Relaxed structures from a DFT study of a vacancy of Al next to a vacancy of N in AlN (P63mc)

They can include metastable forms and reference structures, such as a clean host or a free molecule. Learned potentials proposed many of the starting structures, and made any amorphous part.

A periodic cell (149 Al and 149 N atoms), relaxed in r2SCAN:
298
Lattice="15.5355 0 0 -7.7677 13.4541 0 0 0 14.9367" pbc="T T T"
Al 0.01 1.78 0.001
Al 3.112 1.797 0.001
Al 6.213 1.794 0.003
Al 9.315 1.789 0.005
Al 12.421 1.775 0.005
Al 4.66 4.488 0.004
Al 7.76 4.483 0.005
Al 10.862 4.478 0.003
Al 6.206 7.176 0.003
Al 9.301 7.179 0.005
Al -4.668 9.883 0.001
Al 4.656 9.864 0
Al 7.761 9.867 0.003
Al -6.214 12.558 0
Al -3.102 12.561 0.001
Al 0.002 12.556 0.004
Al 3.103 12.551 0.003
Al 6.211 12.551 0.003
Al -1.518 6.3 1.828
N 0.045 7.202 1.836
N 0 1.793 1.902
N 3.109 1.796 1.898
N 6.216 1.795 1.901
N 9.322 1.796 1.905
N 12.429 1.798 1.909
N -1.55 4.468 1.876
N 1.548 4.48 1.868
N 4.658 4.488 1.902
N 7.769 4.485 1.905
N 10.88 4.488 1.909
N -3.12 7.188 1.876
N 3.112 7.182 1.871
N 6.214 7.176 1.9
N 9.324 7.175 1.909
N -4.662 9.868 1.902
N -1.561 9.865 1.868
N 1.561 9.868 1.871
N 4.663 9.868 1.896
N 7.768 9.866 1.903
N -6.216 12.557 1.898
N -3.105 12.558 1.898
N 0.001 12.554 1.902
N 3.107 12.557 1.9
N 6.213 12.558 1.903
Al 1.563 0.897 2.483
Al 4.662 0.898 2.492
Al 7.764 0.89 2.494
Al 10.868 0.888 2.488
Al 13.985 0.893 2.489
Al 0.026 3.591 2.471
Al 3.1 3.598 2.501
Al 6.206 3.589 2.494
Al 9.315 3.585 2.494
Al 12.429 3.589 2.474
Al 1.561 6.281 2.546
Al 4.643 6.286 2.503
Al 7.756 6.278 2.488
Al 10.876 6.279 2.474
Al -3.091 8.991 2.471
Al 0.006 8.976 2.546
Al 3.097 8.964 2.489
Al 6.206 8.968 2.491
Al 9.319 8.975 2.489
Al -1.549 11.65 2.501
Al 1.551 11.642 2.503
Al -4.656 11.67 2.483
Al 4.655 11.655 2.491
Al 7.767 11.66 2.489
N 1.681 6.18 4.336
N -0.022 9.13 4.336
N 1.566 0.884 4.385
N 4.663 0.899 4.39
N 7.769 0.9 4.392
N 10.872 0.902 4.388
N 13.985 0.901 4.396
N 0.019 3.559 4.377
N 3.117 3.551 4.395
N 6.217 3.588 4.392
N 9.334 3.596 4.396
N 12.438 3.601 4.388
N 4.684 6.285 4.395
N 7.77 6.275 4.388
N 10.891 6.281 4.388
N -3.123 9.001 4.377
N 3.11 8.971 4.383
N 6.219 8.973 4.39
N 9.326 8.971 4.396
N -4.666 11.678 4.385
N -1.58 11.688 4.395
N 1.571 11.678 4.395
N 4.665 11.663 4.39
N 7.769 11.662 4.39
Al 0.033 1.75 4.983
Al 3.119 1.789 4.985
Al 6.213 1.794 4.979
Al 9.314 1.79 4.981
Al 12.412 1.753 4.984
Al 1.581 4.522 4.984
Al 4.649 4.493 4.971
Al 7.76 4.481 4.981
Al 10.871 4.483 5.003
Al 3.055 7.16 4.968
Al 6.204 7.179 4.981
Al 9.277 7.182 4.984
Al 1.514 9.83 4.968
Al -4.683 9.917 4.983
Al -1.508 9.872 4.984
Al 4.645 9.858 4.976
Al 7.757 9.87 4.982
Al 0.001 12.543 4.971
Al 3.104 12.548 4.981
Al 6.211 12.547 4.982
Al -6.216 12.556 4.982
Al -3.106 12.571 4.985
Al -1.516 4.142 5.114
Al -3.386 7.38 5.114
N -0.002 1.799 6.881
N 3.107 1.786 6.885
N 6.215 1.795 6.88
N 9.323 1.796 6.881
N 12.429 1.802 6.879
N -1.564 4.476 6.896
N 1.555 4.467 6.891
N 4.662 4.483 6.877
N 7.77 4.486 6.881
N 10.875 4.486 6.895
N -3.121 7.172 6.896
N 3.111 7.176 6.882
N 6.222 7.178 6.881
N 9.328 7.172 6.879
N -4.658 9.862 6.881
N -1.569 9.877 6.891
N 1.555 9.87 6.882
N 4.663 9.868 6.878
N 7.77 9.867 6.88
N -6.217 12.556 6.881
N -3.114 12.562 6.885
N -0.001 12.56 6.877
N 3.113 12.564 6.881
N 6.215 12.56 6.88
N -0.028 7.16 7.153
Al 1.528 6.293 7.44
Al 0 8.941 7.44
Al 1.56 0.896 7.475
Al 4.662 0.898 7.473
Al 7.765 0.892 7.466
Al 10.869 0.891 7.474
Al 13.983 0.893 7.475
Al 0.035 3.589 7.508
Al 3.11 3.588 7.466
Al 6.209 3.588 7.466
Al 9.309 3.581 7.477
Al 12.406 3.577 7.514
Al -1.533 6.291 7.508
Al 4.651 6.283 7.457
Al 7.759 6.277 7.474
Al 10.854 6.265 7.514
Al -3.089 9 7.508
Al 3.095 8.963 7.455
Al 6.208 8.97 7.467
Al 9.318 8.973 7.475
Al -4.659 11.667 7.475
Al -1.552 11.663 7.466
Al 1.552 11.65 7.457
Al 4.657 11.655 7.467
Al 7.766 11.66 7.472
N 1.551 0.896 9.372
N 4.661 0.898 9.372
N 7.768 0.901 9.367
N 10.875 0.9 9.371
N 13.98 0.896 9.371
N -0.01 3.587 9.394
N 3.113 3.578 9.368
N 6.217 3.587 9.367
N 9.321 3.588 9.374
N 12.423 3.58 9.397
N -1.609 6.247 9.417
N 1.586 6.257 9.39
N 4.673 6.276 9.362
N 7.771 6.278 9.371
N 10.865 6.279 9.397
N -3.113 8.962 9.394
N -0.003 9.009 9.39
N 3.111 8.972 9.363
N 6.217 8.971 9.367
N 9.319 8.969 9.371
N -4.663 11.659 9.372
N -1.559 11.671 9.368
N 1.557 11.673 9.362
N 4.663 11.663 9.367
N 7.767 11.66 9.371
Al 0 7.176 9.846
Al 3.114 7.175 9.942
Al 1.556 9.873 9.942
Al -0.001 1.787 9.966
Al 3.11 1.793 9.958
Al 6.215 1.795 9.957
Al 9.318 1.79 9.961
Al 12.426 1.781 9.971
Al -1.561 4.482 10
Al 1.568 4.486 9.958
Al 4.661 4.487 9.951
Al 7.763 4.484 9.961
Al 10.865 4.48 9.978
Al -3.114 7.171 10
Al 6.211 7.176 9.954
Al 9.308 7.18 9.971
Al -4.667 9.87 9.966
Al -1.545 9.879 9.958
Al 4.657 9.865 9.951
Al 7.763 9.867 9.96
Al -6.216 12.557 9.961
Al -3.106 12.561 9.958
Al 0.002 12.558 9.951
Al 3.106 12.555 9.954
Al 6.212 12.553 9.96
N -0.009 7.171 11.837
N 3.121 7.182 11.844
N 1.565 9.876 11.844
N -0.002 1.785 11.861
N 3.107 1.79 11.858
N 6.215 1.795 11.858
N 9.321 1.794 11.862
N 12.428 1.788 11.866
N -1.557 4.483 11.91
N 1.558 4.472 11.855
N 4.664 4.484 11.852
N 7.767 4.485 11.862
N 10.869 4.482 11.872
N -3.111 7.174 11.91
N 6.218 7.177 11.855
N 9.315 7.178 11.866
N -4.67 9.87 11.861
N -1.563 9.878 11.855
N 4.667 9.87 11.851
N 7.767 9.867 11.86
N -6.216 12.556 11.86
N -3.11 12.56 11.858
N 0.001 12.561 11.852
N 3.11 12.56 11.855
N 6.215 12.557 11.86
Al 1.558 0.894 12.448
Al 4.662 0.898 12.448
Al 7.765 0.894 12.448
Al 0.017 3.576 12.44
Al 3.115 3.586 12.443
Al 6.21 3.588 12.448
Al 1.563 6.281 12.397
Al 4.661 6.279 12.44
Al -3.11 8.991 12.44
Al 0.006 8.977 12.397
Al 3.11 8.972 12.433
Al 6.211 8.97 12.446
Al -4.661 11.666 12.448
Al -1.552 11.668 12.443
Al 1.554 11.661 12.44
Al 4.659 11.658 12.446
Al 7.766 11.66 12.449
Al 10.87 0.89 12.451
Al 13.982 0.891 12.453
Al 9.311 3.582 12.454
Al 12.415 3.575 12.451
Al -1.538 6.288 12.458
Al 7.759 6.279 12.451
Al 10.857 6.274 12.451
Al 9.316 8.974 12.453
N 1.558 0.894 14.347
N 4.662 0.898 14.346
N 7.767 0.898 14.349
N 0.015 3.569 14.334
N 3.115 3.585 14.339
N 6.214 3.587 14.349
N 12.411 3.572 14.35
N 1.578 6.273 14.298
N 4.669 6.275 14.337
N 10.852 6.272 14.35
N -3.116 8.992 14.334
N 0.007 8.994 14.298
N 3.111 8.972 14.328
N 6.214 8.969 14.346
N -4.661 11.666 14.347
N -1.552 11.669 14.339
N 1.554 11.67 14.337
N 4.66 11.661 14.346
N 7.767 11.66 14.349
N 10.871 0.894 14.352
N 13.982 0.896 14.354
N 9.317 3.586 14.355
N 7.763 6.277 14.352
N 9.32 8.97 14.354
N -1.549 6.282 14.474
Al -1.548 4.407 14.874
Al 1.568 4.49 14.922
Al -3.172 7.22 14.874
Al 0.096 7.232 14.872
Al 3.12 7.179 14.926
Al -1.542 9.877 14.922
Al 1.562 9.877 14.926

A periodic cell (149 Al and 149 N atoms, charge -1, net moment 1 μB), relaxed in r2SCAN:
298
Lattice="15.5355 0 0 -7.7677 13.4541 0 0 0 14.9367" pbc="T T T"
Al 0.002 1.792 0.002
Al 3.108 1.798 0.003
Al 6.212 1.794 0.004
Al 9.317 1.79 0.004
Al 12.426 1.787 0.003
Al 4.656 4.488 0.005
Al 7.762 4.484 0.004
Al 10.868 4.482 0.003
Al 6.207 7.175 0.003
Al 9.314 7.178 0.003
Al -4.662 9.871 0.002
Al 4.655 9.864 0.001
Al 7.763 9.866 0.003
Al -6.214 12.558 0.002
Al -3.104 12.557 0.003
Al 0 12.553 0.005
Al 3.102 12.552 0.003
Al 6.211 12.555 0.003
N -0.003 1.795 1.902
N 3.106 1.795 1.899
N 6.213 1.794 1.903
N 9.32 1.794 1.904
N 12.428 1.796 1.905
N -1.555 4.482 1.898
N 1.548 4.479 1.871
N 4.656 4.488 1.903
N 7.766 4.485 1.904
N 10.873 4.485 1.905
N -3.111 7.177 1.898
N 0.014 7.185 1.875
N 3.11 7.184 1.871
N 6.214 7.176 1.9
N 9.323 7.175 1.905
N -4.662 9.865 1.902
N -1.562 9.865 1.871
N 1.562 9.866 1.871
N 4.663 9.869 1.897
N 7.768 9.866 1.903
N -6.216 12.557 1.901
N -3.108 12.557 1.899
N 0 12.553 1.903
N 3.107 12.558 1.9
N 6.214 12.559 1.903
Al -1.528 6.294 2.263
Al 1.557 0.899 2.49
Al 4.658 0.896 2.494
Al 7.764 0.889 2.496
Al 10.871 0.89 2.492
Al 13.983 0.896 2.492
Al 0.021 3.593 2.482
Al 3.096 3.598 2.502
Al 6.205 3.59 2.496
Al 9.314 3.584 2.494
Al 12.422 3.586 2.485
Al 1.562 6.281 2.549
Al 4.642 6.287 2.504
Al 7.759 6.28 2.492
Al 10.869 6.276 2.485
Al -3.093 8.987 2.482
Al 0.006 8.977 2.549
Al 3.097 8.965 2.491
Al 6.208 8.969 2.493
Al 9.32 8.972 2.492
Al -1.551 11.647 2.502
Al 1.551 11.641 2.504
Al -4.658 11.664 2.49
Al 4.656 11.656 2.493
Al 7.766 11.66 2.491
N 1.693 6.182 4.338
N -0.015 9.14 4.338
N 1.552 0.893 4.391
N 4.658 0.896 4.392
N 7.767 0.898 4.393
N 10.878 0.906 4.391
N 13.983 0.9 4.394
N -0.004 3.588 4.382
N 3.115 3.551 4.396
N 6.214 3.588 4.393
N 9.324 3.59 4.394
N 12.428 3.593 4.388
N 4.689 6.287 4.396
N 7.776 6.279 4.391
N 10.878 6.277 4.388
N -3.11 8.967 4.382
N 3.114 8.974 4.384
N 6.22 8.974 4.392
N 9.323 8.97 4.394
N -4.666 11.662 4.391
N -1.582 11.687 4.396
N 1.574 11.683 4.396
N 4.667 11.664 4.392
N 7.768 11.661 4.391
Al 0.008 1.787 4.984
Al 3.111 1.789 4.986
Al 6.21 1.793 4.979
Al 9.317 1.789 4.981
Al 12.426 1.78 4.985
Al -1.543 4.379 5.023
Al 1.57 4.523 4.98
Al 4.645 4.494 4.973
Al 7.761 4.485 4.981
Al 10.869 4.482 4.99
Al -3.194 7.239 5.023
Al 3.062 7.163 4.97
Al 6.213 7.179 4.982
Al 9.307 7.181 4.985
Al 1.519 9.835 4.97
Al -4.663 9.878 4.984
Al -1.513 9.863 4.98
Al 4.649 9.86 4.978
Al 7.764 9.869 4.982
Al 0 12.541 4.973
Al -6.217 12.557 4.982
Al -3.11 12.564 4.986
Al 3.108 12.556 4.982
Al 6.213 12.554 4.982
N -0.003 1.797 6.882
N 3.106 1.787 6.887
N 6.213 1.794 6.881
N 9.321 1.795 6.882
N 12.428 1.798 6.882
N -1.564 4.485 6.875
N 1.556 4.468 6.886
N 4.661 4.484 6.879
N 7.768 4.485 6.882
N 10.872 4.484 6.885
N -3.113 7.168 6.875
N 3.116 7.178 6.883
N 6.223 7.178 6.883
N 9.324 7.174 6.882
N -4.66 9.863 6.882
N -1.567 9.878 6.886
N 1.56 9.874 6.883
N 4.664 9.869 6.881
N 7.77 9.868 6.882
N -6.217 12.557 6.882
N -3.115 12.562 6.887
N -0.001 12.559 6.879
N 3.113 12.565 6.883
N 6.216 12.56 6.882
N -0.019 7.165 7.171
Al 1.532 6.292 7.439
Al 0 8.945 7.439
Al 1.554 0.898 7.472
Al 4.66 0.897 7.473
Al 7.765 0.893 7.466
Al 10.872 0.895 7.472
Al 13.982 0.897 7.473
Al 0.016 3.597 7.478
Al 3.105 3.589 7.465
Al 6.208 3.589 7.466
Al 9.314 3.585 7.473
Al 12.419 3.585 7.485
Al -1.535 6.29 7.494
Al 4.653 6.283 7.459
Al 7.764 6.279 7.472
Al 10.867 6.273 7.485
Al -3.092 8.98 7.478
Al 3.096 8.964 7.459
Al 6.21 8.97 7.468
Al 9.321 8.971 7.473
Al -4.66 11.662 7.472
Al -1.554 11.659 7.465
Al 1.553 11.652 7.459
Al 4.658 11.658 7.468
Al 7.766 11.66 7.471
N 1.551 0.896 9.372
N 4.66 0.898 9.373
N 7.767 0.901 9.368
N 10.874 0.9 9.372
N 13.98 0.897 9.372
N -0.008 3.587 9.376
N 3.113 3.578 9.369
N 6.216 3.587 9.368
N 9.32 3.588 9.373
N 12.422 3.58 9.378
N -1.608 6.248 9.407
N 1.594 6.254 9.386
N 4.673 6.277 9.365
N 7.77 6.278 9.372
N 10.864 6.278 9.378
N -3.113 8.964 9.376
N -0.002 9.018 9.386
N 3.111 8.973 9.367
N 6.217 8.971 9.369
N 9.319 8.969 9.372
N -4.664 11.66 9.372
N -1.56 11.672 9.369
N 1.558 11.674 9.365
N 4.663 11.663 9.369
N 7.767 11.661 9.372
Al 0.002 7.177 9.823
Al 3.112 7.173 9.947
Al 1.553 9.873 9.947
Al -0.001 1.794 9.96
Al 3.108 1.794 9.958
Al 6.214 1.794 9.958
Al 9.319 1.792 9.96
Al 12.426 1.789 9.964
Al -1.562 4.48 9.978
Al 1.562 4.486 9.954
Al 4.659 4.487 9.952
Al 7.764 4.485 9.96
Al 10.871 4.484 9.965
Al -3.116 7.172 9.978
Al 6.213 7.176 9.955
Al 9.315 7.177 9.964
Al -4.662 9.866 9.96
Al -1.549 9.874 9.954
Al 4.657 9.865 9.952
Al 7.765 9.867 9.96
Al -6.216 12.557 9.961
Al -3.108 12.56 9.958
Al 0 12.556 9.952
Al 3.106 12.557 9.955
Al 6.212 12.556 9.96
N -0.004 7.174 11.807
N -0.002 1.789 11.86
N 3.106 1.791 11.859
N 6.214 1.795 11.86
N 9.32 1.794 11.861
N 12.426 1.792 11.864
N -1.557 4.476 11.879
N 1.554 4.473 11.857
N 4.662 4.484 11.854
N 7.767 4.485 11.861
N 10.872 4.484 11.866
N -3.117 7.178 11.879
N 3.117 7.18 11.85
N 6.217 7.177 11.857
N 9.318 7.176 11.864
N -4.667 9.869 11.86
N -1.564 9.873 11.857
N 1.561 9.874 11.85
N 4.666 9.87 11.853
N 7.768 9.867 11.86
N -6.216 12.557 11.861
N -3.111 12.559 11.859
N -0.001 12.56 11.854
N 3.109 12.56 11.857
N 6.214 12.558 11.86
Al 1.555 0.897 12.448
Al 4.66 0.897 12.449
Al 7.765 0.894 12.449
Al 0.005 3.584 12.444
Al 3.108 3.588 12.444
Al 6.21 3.588 12.449
Al -1.54 6.287 12.423
Al 1.548 6.285 12.404
Al 4.659 6.28 12.443
Al -3.109 8.978 12.444
Al 0.002 8.963 12.404
Al 3.108 8.971 12.436
Al 6.211 8.97 12.447
Al -4.661 11.662 12.448
Al -1.553 11.662 12.444
Al 1.553 11.659 12.443
Al 4.659 11.659 12.447
Al 7.766 11.66 12.45
Al 10.872 0.894 12.451
Al 13.982 0.895 12.451
Al 9.316 3.586 12.451
Al 12.424 3.584 12.452
Al 7.763 6.279 12.451
Al 10.869 6.278 12.452
Al 9.319 8.971 12.451
N 1.553 0.897 14.348
N 4.66 0.897 14.348
N 7.766 0.897 14.35
N 0 3.582 14.343
N 3.11 3.587 14.341
N 6.212 3.588 14.35
N 1.557 6.279 14.312
N 4.664 6.276 14.339
N -3.113 8.974 14.343
N 0.002 8.973 14.312
N 3.111 8.972 14.33
N 6.214 8.97 14.347
N -4.662 11.662 14.348
N -1.554 11.665 14.341
N 1.552 11.665 14.339
N 4.66 11.661 14.347
N 7.767 11.661 14.35
N 10.873 0.897 14.351
N 13.981 0.897 14.351
N 9.318 3.587 14.352
N 12.422 3.585 14.355
N -1.551 6.281 14.357
N 7.766 6.278 14.351
N 10.868 6.276 14.355
N 9.32 8.97 14.351
Al -1.549 4.473 14.903
Al 1.558 4.493 14.925
Al -3.116 7.186 14.903
Al 0.028 7.193 14.907
Al 3.106 7.178 14.926
Al -1.545 9.867 14.925
Al 1.554 9.865 14.926

A periodic cell (149 Al and 149 N atoms, charge -2), relaxed in r2SCAN:
298
Lattice="15.5355 0 0 -7.7677 13.4541 0 0 0 14.9367" pbc="T T T"
Al -0.001 1.799 0.005
Al 3.105 1.799 0.005
Al 6.211 1.793 0.006
Al 9.318 1.791 0.005
Al 12.426 1.794 0.004
Al 4.653 4.488 0.007
Al 7.763 4.485 0.005
Al 10.871 4.484 0.005
Al -0.002 7.175 0.013
Al 6.206 7.175 0.005
Al 9.32 7.175 0.004
Al -4.658 9.864 0.005
Al 4.654 9.863 0.003
Al 7.765 9.865 0.004
Al -6.214 12.558 0.004
Al -3.105 12.554 0.005
Al -0.002 12.55 0.008
Al 3.102 12.552 0.005
Al 6.211 12.557 0.004
N -0.004 1.796 1.903
N 3.105 1.795 1.9
N 6.212 1.793 1.904
N 9.317 1.791 1.903
N 12.425 1.794 1.902
N -1.56 4.489 1.904
N 1.546 4.479 1.874
N 4.654 4.487 1.905
N 7.763 4.484 1.903
N 10.868 4.482 1.901
N -3.108 7.169 1.905
N -0.018 7.166 1.912
N 3.106 7.184 1.874
N 6.212 7.176 1.901
N 9.319 7.175 1.902
N -4.662 9.864 1.903
N -1.564 9.864 1.874
N 1.56 9.863 1.874
N 4.663 9.869 1.899
N 7.768 9.866 1.903
N -6.215 12.558 1.903
N -3.109 12.556 1.9
N -0.002 12.552 1.905
N 3.105 12.556 1.901
N 6.214 12.559 1.903
Al 1.552 0.902 2.494
Al 4.656 0.895 2.496
Al 7.763 0.888 2.498
Al 10.872 0.892 2.495
Al 13.981 0.9 2.494
Al 0.006 3.602 2.489
Al 3.09 3.6 2.505
Al 6.203 3.59 2.498
Al 9.315 3.585 2.495
Al 12.425 3.589 2.493
Al -1.549 6.282 2.542
Al 4.639 6.288 2.506
Al 7.761 6.28 2.495
Al 10.874 6.276 2.493
Al -3.093 8.969 2.489
Al 3.095 8.963 2.493
Al 6.209 8.969 2.495
Al 9.323 8.969 2.494
Al -1.552 11.641 2.505
Al 1.55 11.638 2.506
Al -4.658 11.658 2.494
Al 4.656 11.657 2.495
Al 7.767 11.661 2.493
Al 1.548 6.283 2.555
Al 0 8.963 2.555
N 1.706 6.183 4.342
N -0.007 9.151 4.342
N 1.545 0.897 4.394
N 4.655 0.894 4.394
N 7.765 0.896 4.395
N 10.88 0.906 4.394
N 13.982 0.9 4.393
N -0.018 3.609 4.385
N 3.114 3.551 4.397
N 6.212 3.587 4.395
N 9.316 3.585 4.393
N 12.42 3.587 4.388
N 4.695 6.288 4.398
N 7.778 6.28 4.394
N 10.869 6.273 4.388
N -3.098 8.945 4.385
N 3.119 8.977 4.387
N 6.223 8.976 4.394
N 9.324 8.969 4.393
N -4.665 11.654 4.394
N -1.582 11.686 4.397
N 1.578 11.686 4.398
N 4.67 11.666 4.394
N 7.768 11.661 4.392
Al -1.566 4.551 4.948
Al -3.056 7.133 4.948
Al -0.006 1.816 4.979
Al 3.106 1.79 4.986
Al 6.209 1.792 4.98
Al 9.318 1.789 4.98
Al 12.432 1.8 4.982
Al 1.559 4.523 4.976
Al 4.642 4.495 4.973
Al 7.762 4.486 4.98
Al 10.871 4.484 4.978
Al 3.068 7.164 4.972
Al 6.219 7.179 4.983
Al 9.328 7.177 4.982
Al 1.523 9.839 4.972
Al -4.645 9.851 4.979
Al -1.518 9.853 4.976
Al 4.653 9.863 4.98
Al 7.771 9.868 4.982
Al -0.001 12.538 4.974
Al -6.216 12.557 4.982
Al -3.112 12.559 4.986
Al 3.112 12.561 4.983
Al 6.216 12.56 4.982
N -0.003 1.799 6.88
N 3.107 1.787 6.887
N 6.212 1.794 6.883
N 9.321 1.795 6.882
N 12.429 1.798 6.881
N -1.562 4.497 6.854
N 1.558 4.47 6.885
N 4.661 4.484 6.881
N 7.767 4.485 6.882
N 10.87 4.483 6.878
N -3.102 7.163 6.854
N 3.122 7.181 6.885
N 6.225 7.179 6.886
N 9.324 7.176 6.881
N -4.658 9.862 6.88
N -1.565 9.879 6.885
N 1.565 9.878 6.885
N 4.667 9.871 6.884
N 7.772 9.869 6.883
N -6.215 12.557 6.883
N -3.114 12.562 6.887
N -0.001 12.559 6.881
N 3.115 12.566 6.886
N 6.217 12.561 6.883
N -0.01 7.171 7.201
Al 1.538 6.291 7.439
Al 0.002 8.951 7.439
Al 1.551 0.902 7.468
Al 4.658 0.896 7.472
Al 7.766 0.893 7.466
Al 10.876 0.9 7.47
Al 13.983 0.903 7.468
Al 0 3.609 7.454
Al 3.101 3.591 7.464
Al 6.209 3.59 7.466
Al 9.32 3.588 7.469
Al 12.433 3.597 7.459
Al -1.536 6.29 7.482
Al 4.656 6.284 7.461
Al 7.77 6.28 7.47
Al 10.884 6.279 7.459
Al -3.09 8.961 7.455
Al 3.098 8.965 7.462
Al 6.213 8.971 7.468
Al 9.326 8.969 7.468
Al -4.659 11.657 7.468
Al -1.555 11.655 7.465
Al 1.555 11.655 7.461
Al 4.661 11.66 7.468
Al 7.768 11.661 7.47
N 1.551 0.896 9.371
N 4.66 0.898 9.374
N 7.767 0.9 9.37
N 10.875 0.901 9.372
N 13.981 0.897 9.371
N -0.007 3.589 9.364
N 3.114 3.577 9.37
N 6.216 3.587 9.369
N 9.32 3.588 9.371
N 12.423 3.581 9.364
N -1.608 6.248 9.402
N 1.602 6.252 9.386
N 4.676 6.278 9.368
N 7.77 6.278 9.372
N 10.865 6.279 9.364
N -3.111 8.964 9.365
N 0 9.027 9.386
N 3.112 8.973 9.371
N 6.218 8.972 9.371
N 9.32 8.97 9.371
N -4.664 11.66 9.371
N -1.56 11.672 9.37
N 1.559 11.675 9.368
N 4.664 11.664 9.371
N 7.767 11.661 9.372
Al 0.003 7.178 9.8
Al -0.002 1.8 9.954
Al 3.107 1.794 9.957
Al 6.214 1.794 9.958
Al 9.32 1.794 9.958
Al 12.427 1.795 9.957
Al -1.561 4.481 9.966
Al 1.558 4.485 9.952
Al 4.659 4.487 9.952
Al 7.766 4.485 9.958
Al 10.876 4.487 9.954
Al -3.115 7.172 9.966
Al 3.113 7.172 9.952
Al 6.216 7.176 9.956
Al 9.321 7.175 9.957
Al -4.657 9.863 9.954
Al -1.551 9.872 9.952
Al 1.552 9.874 9.952
Al 4.659 9.866 9.954
Al 7.768 9.867 9.959
Al -6.215 12.558 9.959
Al -3.108 12.558 9.957
Al 0 12.556 9.952
Al 3.107 12.56 9.956
Al 6.214 12.559 9.959
N -0.002 7.175 11.793
N -0.002 1.791 11.857
N 3.106 1.791 11.859
N 6.213 1.794 11.86
N 9.319 1.794 11.86
N 12.426 1.794 11.86
N -1.558 4.474 11.865
N 1.551 4.474 11.857
N 4.661 4.484 11.855
N 7.766 4.484 11.86
N 10.873 4.485 11.859
N -3.119 7.179 11.865
N 3.116 7.179 11.856
N 6.217 7.177 11.858
N 9.32 7.175 11.86
N -4.664 9.868 11.857
N -1.564 9.871 11.857
N 1.56 9.873 11.856
N 4.666 9.87 11.855
N 7.768 9.867 11.86
N -6.216 12.557 11.86
N -3.111 12.559 11.859
N -0.001 12.559 11.855
N 3.109 12.56 11.858
N 6.215 12.558 11.86
Al 1.552 0.899 12.448
Al 4.658 0.897 12.45
Al 7.765 0.894 12.45
Al 10.873 0.896 12.45
Al 13.981 0.899 12.449
Al -0.001 3.588 12.447
Al 3.104 3.59 12.445
Al 6.21 3.589 12.45
Al 9.32 3.588 12.449
Al -1.54 6.288 12.414
Al 1.539 6.288 12.41
Al 4.657 6.28 12.446
Al 7.765 6.279 12.45
Al -3.108 8.97 12.447
Al 0 8.954 12.411
Al 3.107 8.97 12.44
Al 6.212 8.97 12.448
Al 9.322 8.97 12.449
Al -4.661 11.66 12.448
Al -1.554 11.658 12.445
Al 1.552 11.658 12.446
Al 4.659 11.66 12.448
Al 7.767 11.661 12.45
Al 12.428 3.589 12.453
Al 10.875 6.279 12.453
N 1.551 0.897 14.348
N 4.658 0.896 14.349
N 10.873 0.897 14.35
N 13.98 0.897 14.349
N -0.006 3.586 14.344
N 3.107 3.588 14.342
N 9.317 3.586 14.349
N -1.553 6.28 14.327
N 1.545 6.283 14.321
N 4.661 6.277 14.342
N 7.766 6.278 14.35
N -3.112 8.966 14.344
N -0.002 8.962 14.321
N 3.11 8.972 14.332
N 6.214 8.97 14.347
N 9.32 8.969 14.349
N -4.662 11.659 14.348
N -1.555 11.662 14.342
N 1.551 11.663 14.342
N 4.66 11.661 14.347
N 7.765 0.895 14.35
N 6.211 3.587 14.35
N 12.425 3.588 14.353
N 10.873 6.277 14.353
N 7.767 11.661 14.35
Al -1.553 4.497 14.934
Al 1.55 4.495 14.931
Al -3.097 7.172 14.934
Al 3.096 7.177 14.93
Al -1.547 9.86 14.931
Al 1.548 9.858 14.93
